Relaxed surfaces of WP (P42mc)

Miller indices refer to the conventional cell with roughly a = 3.2 Å, c = 11.2 Å. A slab's termination, or an adsorbate's site, needn't be the most stable one. Unless it was free, the lattice is the bulk crystal's, which may come from another functional.

A (112) slab (20 P and 20 W atoms), relaxed in r2SCAN with the first 8 atoms held:
40
Lattice="4.5517 0 0 0 12.0499 0 0 0 23.5328" pbc="T T F"
W 1.138 1.319 11.607
W 2.276 4.275 11.584
W 1.138 7.344 11.607
W 0 10.3 11.584
P 3.414 2.151 11.947
P 0 5.167 11.948
P 3.414 8.176 11.947
P 2.276 11.192 11.948
P 3.429 3.955 7.348
P 3.399 9.979 7.348
P 2.305 0.922 7.454
P 4.523 6.947 7.454
W 0.027 0.02 7.584
W 1.162 3.15 7.586
W 2.248 6.045 7.584
W 1.114 9.175 7.586
W 3.453 2.201 9.498
W 4.538 5.144 9.452
W 3.375 8.226 9.498
W 2.29 11.169 9.452
P 4.546 0.023 9.87
P 1.155 3.024 9.858
P 2.282 6.048 9.87
P 1.121 9.049 9.858
W 3.403 0.463 13.734
W 0.044 3.415 13.719
W 3.424 6.488 13.734
W 2.232 9.44 13.719
P 1.138 1.267 14.06
P 2.311 4.295 14.063
P 1.138 7.292 14.06
P 4.516 10.32 14.063
W 2.325 2.535 15.666
W 1.08 5.555 15.662
W 4.503 8.56 15.666
W 1.195 11.58 15.662
P 3.419 0.399 16.253
P 0.096 3.394 16.262
P 3.409 6.424 16.253
P 2.179 9.419 16.262

A (001) slab (4 P and 4 W atoms), relaxed in r2SCAN with the first 4 atoms held:
8
Lattice="3.2185 0 0 0 3.2185 0 0 0 24.011" pbc="T T F"
W 0 0 10.099
P 1.609 1.609 11.062
W 0 1.609 12.949
P 1.609 0 13.847
W 1.609 0 7.636
P 0 1.609 8.198
W 0 0 15.647
P 1.609 1.609 16.733

A (103) slab (20 P and 20 W atoms), relaxed in r2SCAN with the first 16 atoms held:
40
Lattice="3.2185 0 0 0 14.7551 0 0 0 26.2782" pbc="T T F"
P 1.609 3.869 11.021
W 1.609 6.348 11.038
W 0 13.726 11.038
W 0 2.088 11.607
P 1.609 10.193 12.237
P 0 5.975 12.843
W 0 8.412 12.824
P 1.609 13.352 12.843
P 1.609 1.763 13.454
W 1.609 4.242 13.472
W 0 11.62 13.472
W 0 14.736 14.041
P 1.609 8.087 14.671
P 0 3.868 15.277
W 0 6.306 15.258
P 1.609 11.246 15.277
P 1.609 14.345 7.333
P 1.609 2.848 7.867
P 0 10.206 7.866
W 0 12.696 8.161
P 1.609 6.022 8.545
W 0 1.086 8.633
W 1.609 8.569 8.743
W 0 4.228 9.207
P 1.609 12.292 9.843
P 1.609 0.717 10.385
P 0 8.069 10.422
W 0 10.506 10.381
P 1.609 14.378 15.848
W 1.609 2.128 15.878
W 0 9.485 15.903
W 0 12.627 16.552
P 1.609 5.859 17.2
W 0 4.175 17.55
P 1.609 9.12 17.785
P 0 1.79 17.916
W 0 7.412 18.026
W 1.609 14.73 18.103
W 0 10.678 18.588
P 1.609 12.452 18.764

A (110) slab (20 P and 20 W atoms), relaxed in r2SCAN:
40
Lattice="4.5517 0 0 0 11.1571 0 0 0 26.1192" pbc="T T F"
P 2.135 6.436 7.308
W 4.434 5.429 7.692
P 1.2 3.514 8.133
P 3.41 9.319 8.413
W 1.182 8.285 8.637
W 3.47 3.002 8.672
P 0.059 0.924 9.397
W 2.203 5.498 9.639
P 4.513 6.531 9.705
W 2.307 11.143 9.686
W 1.185 2.851 10.782
P 3.451 3.746 10.835
W 3.392 8.44 10.77
P 1.136 9.344 10.752
W 0.004 0.015 11.895
P 2.287 0.97 11.875
P 2.276 6.52 11.925
W 0.01 5.568 11.975
W 1.156 8.413 13.032
W 3.431 2.834 13.087
P 1.157 3.728 13.067
P 3.433 9.306 13.052
W 2.286 11.147 14.144
P 0 0.942 14.194
W 2.28 5.594 14.224
P 0.011 6.548 14.244
W 1.116 2.862 15.35
W 3.461 8.429 15.337
P 1.175 9.324 15.284
P 3.412 3.765 15.368
P 2.237 0.953 16.414
W 0.031 5.565 16.433
W 4.479 11.076 16.48
P 2.335 6.502 16.722
W 1.194 8.581 17.447
W 3.458 2.707 17.482
P 1.134 3.74 17.706
P 3.476 9.093 17.986
W 2.158 11.007 18.427
P 4.411 0.858 18.811

A (111) slab (20 P and 20 W atoms), relaxed in r2SCAN with the first 16 atoms held:
40
Lattice="4.5517 0 0 2.2758 11.3869 0 0 0 25.5126" pbc="T T F"
W 3.414 1.623 10.715
P 1.138 2.503 10.894
W 4.552 9.99 11.26
P 2.276 10.934 11.453
W 5.69 7.089 11.83
P 3.414 7.969 12.009
W 2.276 4.07 12.375
P 4.552 5.013 12.568
W 1.138 1.168 12.945
P 3.414 2.048 13.124
W 2.276 9.536 13.49
P 4.552 10.479 13.683
W 3.414 6.634 14.06
P 5.69 7.514 14.239
W 4.552 3.615 14.605
P 2.276 4.559 14.798
P 3.423 8.817 7.495
W 5.744 7.803 7.617
P 4.434 5.79 7.76
W 2.152 5.049 8.136
P 3.381 2.929 8.315
W 1.113 2.141 8.651
P 2.326 0.018 8.963
W 2.312 10.423 9.088
W 3.399 7.462 9.609
P 5.693 8.432 9.799
W 4.496 4.504 10.131
P 2.247 5.458 10.384
W 3.377 0.728 15.189
P 1.121 1.584 15.364
W 4.483 9.046 15.719
P 2.227 10.03 15.877
W 5.672 6.16 16.211
W 2.324 3.121 16.708
P 3.387 6.859 16.744
P 4.657 4.073 17.121
W 1.181 0.151 17.244
P 3.408 1.12 17.678
W 2.205 8.628 17.68
P 4.438 9.484 18.209

A (113) slab (24 P and 24 W atoms), relaxed in r2SCAN with the first 18 atoms held:
48
Lattice="4.5517 0 0 2.2758 13.0804 0 0 0 26.3734" pbc="T T F"
P 2.276 10.311 11.239
W 5.69 12.513 11.252
P 1.138 0.199 11.721
W 4.552 2.355 11.706
P 2.276 3.176 12.209
W 3.414 5.379 12.223
P 1.138 6.146 12.692
W 2.276 8.301 12.677
P 4.552 9.123 13.18
W 3.414 11.326 13.194
W 2.276 1.167 13.648
P 5.69 12.092 13.663
P 4.552 1.989 14.15
W 1.138 4.191 14.164
P 3.414 4.958 14.633
W 4.552 7.113 14.618
P 2.276 7.935 15.121
W 5.69 10.138 15.135
P 1.283 2.596 7.43
W 3.552 2.32 7.678
W 4.474 4.677 8.039
P 2.229 5.705 8.129
P 5.644 8.708 8.406
W 3.352 7.932 8.557
W 2.291 10.695 8.98
P 4.556 11.601 8.978
W 1.18 0.776 9.363
P 3.431 1.399 9.792
W 2.247 3.623 9.764
P 4.554 4.412 10.319
W 5.669 6.619 10.309
W 4.563 9.529 10.722
P 3.414 7.361 10.766
P 3.427 10.889 15.591
W 2.323 13.061 15.604
P 2.316 0.794 16.09
W 3.436 3.003 16.108
P 1.151 3.751 16.546
W 2.297 5.924 16.568
W 3.481 8.953 16.932
P 4.55 6.818 17.126
W 4.598 11.883 17.389
P 5.719 9.713 17.64
W 1.084 1.787 17.859
P 2.372 12.635 18.118
W 4.518 4.678 18.346
P 3.401 2.511 18.594
P 2.222 5.214 19.038
